Relaxed crystal structures

Nd5Se7 (C2/m), relaxed in r2SCAN:
{"group": "C2/m", "cell": {"a": 13.885, "b": 4.104, "c": 12.497, "beta": 104.74}, "sites": [["Nd", "2a", 0, 0, 0], ["Nd", "4i", 0.1125, 0, 0.4216], ["Nd", "4i", 0.3003, 0, 0.1887], ["Se", "2d", 0, 0.5, 0.5], ["Se", "4i", 0.0415, 0, 0.7845], ["Se", "4i", 0.2592, 0, 0.6489], ["Se", "4i", 0.3402, 0, 0.9495]]}

La5Te7 (C2/m), relaxed in r2SCAN:
{"group": "C2/m", "cell": {"a": 15.118, "b": 4.469, "c": 13.651, "beta": 104.72}, "sites": [["La", "2a", 0, 0, 0], ["La", "4i", 0.1142, 0, 0.4229], ["La", "4i", 0.3002, 0, 0.1884], ["Te", "2d", 0, 0.5, 0.5], ["Te", "4i", 0.0405, 0, 0.7839], ["Te", "4i", 0.2596, 0, 0.6505], ["Te", "4i", 0.3399, 0, 0.9504]]}

Ho5S7 (C2/m), relaxed in PBEsol:
{"group": "C2/m", "cell": {"a": 12.604, "b": 3.74, "c": 11.396, "beta": 104.67}, "sites": [["Ho", "2a", 0, 0, 0], ["Ho", "4i", 0.1125, 0, 0.4216], ["Ho", "4i", 0.3001, 0, 0.1886], ["S", "2d", 0, 0.5, 0.5], ["S", "4i", 0.0409, 0, 0.7845], ["S", "4i", 0.2593, 0, 0.6487], ["S", "4i", 0.3402, 0, 0.9492]]}

La5S7 (C2/m), relaxed in r2SCAN:
{"group": "C2/m", "cell": {"a": 13.765, "b": 4.058, "c": 12.076, "beta": 105.42}, "sites": [["La", "2a", 0, 0, 0], ["La", "4i", 0.1116, 0, 0.4207], ["La", "4i", 0.3014, 0, 0.1891], ["S", "2d", 0, 0.5, 0.5], ["S", "4i", 0.0455, 0, 0.7854], ["S", "4i", 0.2611, 0, 0.6479], ["S", "4i", 0.3412, 0, 0.9497]]}
